Relaxed crystal structures

Li5V3O8 (C2), relaxed in r2SCAN:
{"group": "C2", "cell": {"a": 5.775, "b": 11.488, "c": 4.939, "beta": 125.14}, "sites": [["Li", "2a", 0, 0, 0], ["Li", "2a", 0, 0.2441, 0], ["Li", "2a", 0, 0.4902, 0], ["Li", "2b", 0, 0.3782, 0.5], ["Li", "2b", 0, 0.6079, 0.5], ["V", "2a", 0, 0.7525, 0], ["V", "2b", 0, 0.1119, 0.5], ["V", "2b", 0, 0.8621, 0.5], ["O", "4c", 0.2282, 0.9929, 0.497], ["O", "4c", 0.2313, 0.8661, 0.9803], ["O", "4c", 0.2403, 0.127, 0.9601], ["O", "4c", 0.2431, 0.7409, 0.491]]}

V2O5 (Cc), relaxed in r2SCAN:
{"group": "Cc", "cell": {"a": 7.603, "b": 7.314, "c": 7.995, "beta": 122.01}, "sites": [["V", "4a", 0, 0.5209, 0.04], ["V", "4a", 0.0037, 0.1235, 0.2461], ["O", "4a", 0.0001, 0.5925, 0.2257], ["O", "4a", 0.2191, -0.013, 0.3424], ["O", "4a", 0.7823, -0.0048, 0.1341], ["O", "4a", -0.007, 0.2699, 0.073], ["O", "4a", 1.012, 0.254, 0.4239]]}

Na5V3O8 (F222), relaxed in r2SCAN:
{"group": "F222", "cell": {"a": 6.303, "b": 8.706, "c": 12.314}, "sites": [["V", "4a", 0, 0, 0], ["V", "8h", 0.25, 0.25, 0.1306], ["Na", "4b", 0, 0, 0.5], ["Na", "8g", 0, 0, 0.256], ["Na", "8h", 0.25, 0.25, 0.6304], ["O", "8f", 0, 0.2192, 0], ["O", "8j", 0.0477, 0.25, 0.25], ["O", "16k", 0.2269, 0.0334, 0.1106]]}
